Relaxed surfaces of Hf2Nb2AsC3 (P63/mmc)

Miller indices refer to the conventional cell with roughly a = 3.3 Å, c = 22.8 Å. A slab's termination, or an adsorbate's site, needn't be the most stable one. Unless it was free, the lattice is the bulk crystal's, which may come from another functional.

A (0001) slab with As beyond the crystal's formula (As3C6Hf4Nb4), relaxed in PBEsol:
17
Lattice="3.2509 0 0 -1.6255 2.8154 0 0 0 37.834" pbc="T T F"
As 0 1.877 7.398
Nb 0 0 9.379
C 1.625 0.938 10.52
Hf 0 1.877 11.925
C 0 0 13.206
Hf 1.625 0.938 14.54
C 0 1.877 15.895
Nb 0 0 17.045
As 1.625 0.938 18.917
Nb 0 0 20.789
C 0 1.877 21.939
Hf 1.625 0.938 23.294
C 0 0 24.628
Hf 0 1.877 25.909
C 1.625 0.938 27.314
Nb 0 0 28.455
As 0 1.877 30.436
